Relaxed surfaces of CrCuS2 (R3m)

Miller indices refer to the conventional cell with roughly a = 3.5 Å, c = 18.7 Å. A slab's termination, or an adsorbate's site, needn't be the most stable one. Unless it was free, the lattice is the bulk crystal's, which may come from another functional.

A (10-14) slab (10 Cr, 10 Cu and 20 S atoms), relaxed in r2SCAN with the first 16 atoms held:
40
Lattice="3.5128 0 0 0 14.6751 0 0 0 25.6305" pbc="T T F"
S 1.756 1.612 10.682
Cr 0 3.384 10.724
S 1.756 8.95 10.682
Cr 0 10.722 10.724
S 1.756 4.975 10.885
S 1.756 12.313 10.885
Cu 0 1.144 12.21
Cu 0 8.481 12.21
S 0 3.294 13.218
S 0 10.631 13.218
Cr 1.756 5.066 13.259
Cr 1.756 12.403 13.259
S 0 6.657 13.42
S 0 13.994 13.42
Cu 1.756 2.825 14.745
Cu 1.756 10.163 14.745
S 0 0.208 7.852
S 0 7.545 7.852
Cr 1.756 1.772 8.273
S 0 3.35 8.276
Cu 0 5.485 8.337
Cr 1.756 9.11 8.273
S 0 10.687 8.276
Cu 0 12.823 8.337
Cu 1.756 6.825 9.658
Cu 1.756 14.163 9.658
S 1.756 4.944 15.764
Cr 0 6.696 15.806
S 1.756 12.281 15.764
Cr 0 14.033 15.806
S 1.756 0.95 15.852
S 1.756 8.287 15.852
Cu 0 4.575 17.586
Cu 0 11.913 17.586
Cr 1.756 1.072 18.14
Cr 1.756 8.41 18.14
S 0 6.736 18.241
S 0 14.074 18.241
S 0 2.572 18.448
S 0 9.91 18.448

A (11-20) slab (12 Cr, 12 Cu and 24 S atoms), relaxed in r2SCAN:
48
Lattice="6.0843 0 0 -2.0281 12.229 0 0 0 23.062" pbc="T T F"
S 1.95 1.219 7.087
S 0.118 4.811 7.059
S 3.978 7.333 7.087
S 2.146 10.925 7.059
Cr 2.038 6.111 7.434
Cr -2.019 12.226 7.434
Cu 1.631 3.283 7.712
Cu 3.659 9.397 7.712
Cu 5.339 3.493 8.749
Cu 1.282 9.608 8.749
Cr 3.065 0.06 8.812
Cr -0.991 6.175 8.812
S 3.097 4.648 8.886
S -0.959 10.763 8.886
S 5.056 1.326 8.97
S 1 7.44 8.97
S 2.043 1.258 10.636
Cu 2.011 3.456 10.606
S 4.071 7.373 10.636
Cu 4.039 9.57 10.606
Cr 0.013 0.032 10.691
S 0.01 4.695 10.664
Cr 2.041 6.147 10.691
S 2.038 10.81 10.664
Cr 3.055 0.032 12.371
S 5.085 1.258 12.426
S 3.052 4.695 12.398
Cr -1.001 6.147 12.371
S 1.029 7.373 12.426
S -1.004 10.81 12.398
Cu 5.054 3.456 12.456
Cu 0.997 9.57 12.456
S 2.014 1.326 14.092
S 4.042 7.44 14.092
Cr 0.023 0.06 14.25
S 0.055 4.648 14.176
Cr 2.051 6.175 14.25
S 2.083 10.763 14.176
Cu 2.296 3.493 14.313
Cu 4.325 9.608 14.313
Cu 4.673 3.283 15.35
Cu 0.617 9.397 15.35
Cr -1.005 6.111 15.628
Cr 1.023 12.226 15.628
S 4.992 1.219 15.975
S 3.16 4.811 16.003
S 0.936 7.333 15.975
S -0.896 10.925 16.003

A (10-11) slab (8 Cr, 8 Cu and 16 S atoms), relaxed in r2SCAN with the first 16 atoms held:
32
Lattice="3.5128 0 0 0 12.396 0 0 0 24.8441" pbc="T T F"
S 0 5.618 10.141
S 1.756 11.816 10.141
Cr 0 1.02 10.904
Cr 1.756 7.218 10.904
Cu 1.756 4.566 11.344
Cu 0 10.764 11.344
S 1.756 2.406 11.702
S 0 8.604 11.702
S 1.756 6.116 13.142
S 0 12.314 13.142
Cr 1.756 1.517 13.905
Cr 0 7.715 13.905
Cu 0 5.063 14.345
Cu 1.756 11.261 14.345
S 0 2.904 14.703
S 1.756 9.102 14.703
S 1.756 5.128 7.136
S 0 11.326 7.136
Cr 1.756 0.339 8.005
Cr 0 6.537 8.005
Cu 0 3.944 8.098
Cu 1.756 10.142 8.098
S 0 1.838 8.654
S 1.756 8.036 8.654
S 1.756 0.418 16.192
S 0 6.616 16.192
Cu 1.756 5.272 16.751
Cu 0 11.47 16.751
Cr 0 2.095 16.861
Cr 1.756 8.293 16.861
S 1.756 3.333 17.751
S 0 9.531 17.751

A (10-17) slab (12 Cr, 12 Cu and 24 S atoms), relaxed in r2SCAN with the first 16 atoms held:
48
Lattice="3.5128 0 0 0 18.7375 0 0 0 24.9221" pbc="T T F"
S 0 1.443 11.111
S 1.756 10.811 11.111
Cu 1.756 5.176 11.438
Cr 0 9.236 11.386
Cu 0 14.545 11.438
Cr 1.756 18.605 11.386
S 1.756 7.519 11.826
S 0 16.888 11.826
S 1.756 3.748 13.096
S 0 13.116 13.096
Cr 0 2.172 13.372
Cu 0 7.481 13.423
Cr 1.756 11.541 13.372
Cu 1.756 16.85 13.423
S 1.756 0.455 13.811
S 0 9.824 13.811
S 1.756 6.263 7.121
S 0 15.632 7.121
Cr 0 4.755 7.531
Cr 1.756 14.123 7.531
S 1.756 3.076 7.568
S 0 12.445 7.568
Cu 1.756 1.104 8.346
Cu 0 10.472 8.346
S 0 8.489 9.13
S 1.756 17.858 9.13
Cu 0 2.785 9.341
Cu 1.756 12.154 9.341
Cr 1.756 6.927 9.388
Cr 0 16.295 9.388
S 0 5.201 9.848
S 1.756 14.57 9.848
S 0 6.052 15.034
S 1.756 15.42 15.034
Cr 1.756 4.54 15.335
Cr 0 13.909 15.335
Cu 0 0.342 15.47
Cu 1.756 9.711 15.47
S 0 2.719 15.809
S 1.756 12.088 15.809
Cr 0 6.741 17.228
S 1.756 8.296 17.151
Cr 1.756 16.11 17.228
S 0 17.665 17.151
Cu 1.756 2.952 17.269
Cu 0 12.321 17.269
S 1.756 5.145 17.753
S 0 14.514 17.753
